Relaxed surfaces of RuO2 (P42/mnm)

Miller indices refer to the conventional cell with roughly a = 4.5 Å, c = 3.1 Å. A slab's termination, or an adsorbate's site, needn't be the most stable one. Unless it was free, the lattice is the bulk crystal's, which may come from another functional.

A (110) slab with CO added as an adsorbate (CO25Ru12), relaxed in RPBE with the first 22 atoms held:
38
Lattice="6.2614 0 0 0 6.4536 0 0 0 23.3842" pbc="T T F"
O 0 0 6.03
O 3.131 0 6.03
Ru 1.565 0 7.127
Ru 4.696 0 7.127
O 1.565 2.002 7.156
O 4.696 2.002 7.156
O 1.565 4.452 7.156
O 4.696 4.452 7.156
Ru 0 3.227 7.312
Ru 3.131 3.227 7.312
O 0 0 8.476
O 3.131 0 8.476
O 0 3.227 9.201
O 3.131 3.227 9.201
Ru 0 0 10.442
Ru 3.131 0 10.442
O 1.565 1.25 10.442
O 4.696 1.25 10.442
Ru 1.565 3.227 10.442
Ru 4.696 3.227 10.442
O 1.565 5.204 10.442
O 4.696 5.204 10.442
O 0 3.227 11.695
O 3.131 3.227 11.657
O 0 0.001 12.402
O 3.131 0.001 12.405
Ru 3.131 3.228 13.528
O 1.608 1.987 13.727
O 4.653 1.988 13.728
O 1.608 4.469 13.727
O 4.653 4.469 13.727
Ru 1.607 0.002 13.756
Ru 4.654 0.002 13.756
Ru 0 3.228 13.786
O 0 0.001 14.77
O 3.13 0.001 14.96
C 0.002 3.228 15.695
O 0.005 3.228 16.849
